Relaxed surfaces of Fe2CoNi (P2/m)

Miller indices refer to the conventional cell with roughly a = 4.1 Å, b = 2.7 Å, c = 12.3 Å, beta = 96.2°. A slab's termination, or an adsorbate's site, needn't be the most stable one. Unless it was free, the lattice is the bulk crystal's, which may come from another functional.

A (001) slab (3 Co, 6 Fe and 3 Ni atoms, net moment 25.8 μB), relaxed in r2SCAN with the first 4 atoms held:
12
Lattice="2.7333 0 0 0 4.115 0 0 0 24.3437" pbc="T T F"
Co 1.367 4.114 11.118
Fe 0 2.056 11.16
Fe 0 0 13.163
Co 1.367 2.058 13.163
Ni 1.367 0.642 7.118
Fe 0 2.687 7.147
Fe 0 0.059 9.023
Ni 1.367 2.096 9.19
Fe 0 2.056 15.164
Co 1.367 4.113 15.221
Ni 1.367 2.054 17.097
Fe 0 4.112 17.269

A (100) slab (9 Co, 18 Fe and 9 Ni atoms, net moment 77.2 μB), relaxed in r2SCAN with the first 12 atoms held:
36
Lattice="2.7333 0 0 0 12.2574 0 0 0 25.1522" pbc="T T F"
Fe 0 4.534 11.161
Co 1.367 2.475 11.327
Fe 0 0.441 11.548
Ni 1.367 6.57 11.548
Co 1.367 10.666 11.769
Fe 0 8.606 11.935
Ni 1.367 4.639 13.197
Fe 0 2.654 13.378
Co 1.367 0.662 13.594
Fe 0 6.791 13.594
Fe 0 10.928 13.81
Ni 1.367 8.943 13.991
Fe 0 4.083 7.086
Co 1.367 2.063 7.396
Fe 0 0.003 7.508
Ni 1.367 6.113 7.46
Fe 0 8.187 7.752
Co 1.367 10.229 7.821
Ni 1.367 4.184 9.097
Fe 0 2.201 9.312
Co 1.367 0.206 9.538
Fe 0 6.323 9.462
Fe 0 10.454 9.727
Ni 1.367 8.441 9.871
Fe 0 4.969 15.273
Co 1.367 2.903 15.421
Fe 0 0.86 15.618
Ni 1.367 7.052 15.76
Co 1.367 11.064 15.831
Fe 0 9.06 15.964
Ni 1.367 5.002 17.26
Co 1.367 0.959 17.526
Fe 0 2.978 17.49
Fe 0 6.947 17.813
Ni 1.367 9.077 17.847
Fe 0 11.226 17.875

A (11-3) slab (18 Co, 36 Fe and 18 Ni atoms, net moment 155 μB), relaxed in r2SCAN:
72
Lattice="4.9401 0 0 -0.6923 13.6294 0 0 0 24.7805" pbc="T T F"
Fe 1.174 8.975 7.094
Fe 2.799 11.258 7.16
Fe 1.802 2.214 7.35
Fe -0.306 6.696 7.287
Co 0.302 11.208 7.34
Fe -0.507 13.539 7.285
Fe 3.297 4.467 7.378
Ni 2.176 6.74 7.395
Ni 3.618 8.909 7.358
Co 1.969 13.541 7.387
Co 4.27 2.234 7.48
Ni 0.845 4.53 7.559
Ni 1.908 10.045 9.134
Ni 0.513 7.853 9.229
Fe 4.406 10.022 9.234
Fe 1.152 12.338 9.224
Co 1.037 0.992 9.33
Fe 3.502 0.988 9.32
Co 3.608 12.295 9.261
Fe 0.205 3.279 9.424
Co 2.667 3.315 9.413
Fe 2.98 7.771 9.418
Fe 1.791 5.65 9.477
Ni 4.265 5.583 9.5
Fe 2.811 11.006 11.242
Ni 0.339 11.11 11.192
Co 2.04 13.333 11.303
Fe -0.427 13.385 11.267
Fe 1.936 2.03 11.372
Co 4.404 2.033 11.376
Fe 1.524 8.841 11.367
Ni 4.007 8.866 11.384
Fe 3.603 4.327 11.462
Co 1.131 4.355 11.461
Fe 0.307 6.709 11.47
Ni 2.796 6.604 11.602
Ni 3.77 12.123 13.179
Co 1.188 0.742 13.319
Fe 3.656 0.771 13.319
Fe 1.319 12.018 13.31
Fe 0.383 3.067 13.408
Co 2.855 3.065 13.405
Fe 0.102 9.885 13.413
Ni 2.56 9.861 13.397
Fe 2.054 5.342 13.513
Co 4.526 5.394 13.478
Fe 3.755 7.721 13.539
Ni 1.287 7.616 13.589
Fe -0.164 13.077 15.304
Ni 2.301 13.144 15.281
Fe 2.113 1.818 15.356
Co 4.591 1.783 15.368
Fe 3.587 10.956 15.362
Co 1.281 4.105 15.451
Fe 3.757 4.109 15.461
Co 2.958 6.431 15.519
Fe 2.161 8.704 15.547
Fe 0.474 6.389 15.556
Ni -0.282 8.682 15.647
Ni 1.113 10.874 15.552
Ni 1.474 0.567 17.222
Co 2.988 2.864 17.301
Fe 3.962 0.63 17.403
Fe 0.517 2.884 17.431
Co 4.598 5.185 17.394
Co 1.324 7.519 17.44
Ni 2.948 9.818 17.422
Ni -0.55 11.987 17.386
Fe 2.134 5.188 17.495
Fe 1.933 12.031 17.494
Fe 3.768 7.469 17.62
Fe 0.452 9.752 17.686

A (113) slab (18 Co, 36 Fe and 18 Ni atoms, net moment 154.2 μB), relaxed in r2SCAN:
72
Lattice="4.9401 0 0 3.4416 14.3401 0 0 0 24.2265" pbc="T T F"
Fe 3.597 10.801 7.052
Fe 6.945 13.175 7.113
Fe 1.846 1.198 7.194
Co 4.455 13.135 7.215
Co 4.322 1.206 7.272
Fe 5.209 3.555 7.349
Fe 5.33 8.323 7.275
Ni 6.078 10.773 7.267
Co 2.714 3.551 7.438
Fe 2.305 5.971 7.398
Ni 2.867 8.417 7.44
Ni 4.792 5.956 7.577
Ni 4.35 9.735 9.107
Fe 5.264 12.008 9.104
Co 7.733 11.961 9.098
Fe 3.647 14.309 9.115
Co 6.124 14.299 9.134
Co 1.032 2.279 9.238
Fe 3.504 2.286 9.215
Fe 6.849 9.642 9.155
Fe 1.359 4.765 9.322
Fe 3.8 7.189 9.335
Ni 6.289 7.255 9.285
Ni 3.811 4.668 9.396
Fe 1.875 1.07 11.136
Fe 5.229 8.449 11.093
Ni 2.739 8.538 11.122
Fe 3.608 10.831 11.114
Co 6.068 10.808 11.107
Co 4.47 13.118 11.119
Fe 6.944 13.121 11.11
Co 4.348 1.105 11.172
Ni 2.549 3.395 11.216
Fe 5.026 3.537 11.205
Fe 2.534 5.965 11.192
Ni 5.018 6.012 11.19
Ni 3.767 4.728 13.037
Fe 1.311 4.775 13.035
Fe 3.759 7.203 13.021
Ni 6.236 7.345 13.01
Ni 1.106 2.202 13.104
Fe 3.556 2.291 13.134
Co 4.437 9.635 13.055
Fe 6.91 9.67 13.091
Fe 5.282 11.959 13.117
Co 7.757 11.962 13.108
Fe 3.678 14.25 13.113
Co 6.158 14.272 13.12
Ni 4.974 6.072 14.83
Ni 2.496 3.485 14.942
Fe 4.985 3.551 14.892
Fe 2.486 5.975 14.905
Co 2.813 8.461 14.989
Fe 5.281 8.455 15.012
Ni 4.435 1.005 15.12
Fe 1.935 1.098 15.071
Fe 3.64 10.771 15.111
Co 6.102 10.781 15.093
Co 4.493 13.119 15.129
Fe 6.962 13.072 15.123
Ni 3.993 4.784 16.649
Ni 0.978 2.323 16.787
Fe 1.539 4.769 16.828
Co 6.071 7.189 16.789
Fe 3.575 7.186 16.878
Fe 3.455 2.418 16.951
Co 4.462 9.534 16.954
Fe 6.938 9.542 17.032
Co 7.771 11.945 17.012
Ni 6.149 14.307 16.96
Fe 5.282 11.905 17.114
Fe 3.69 14.279 17.175
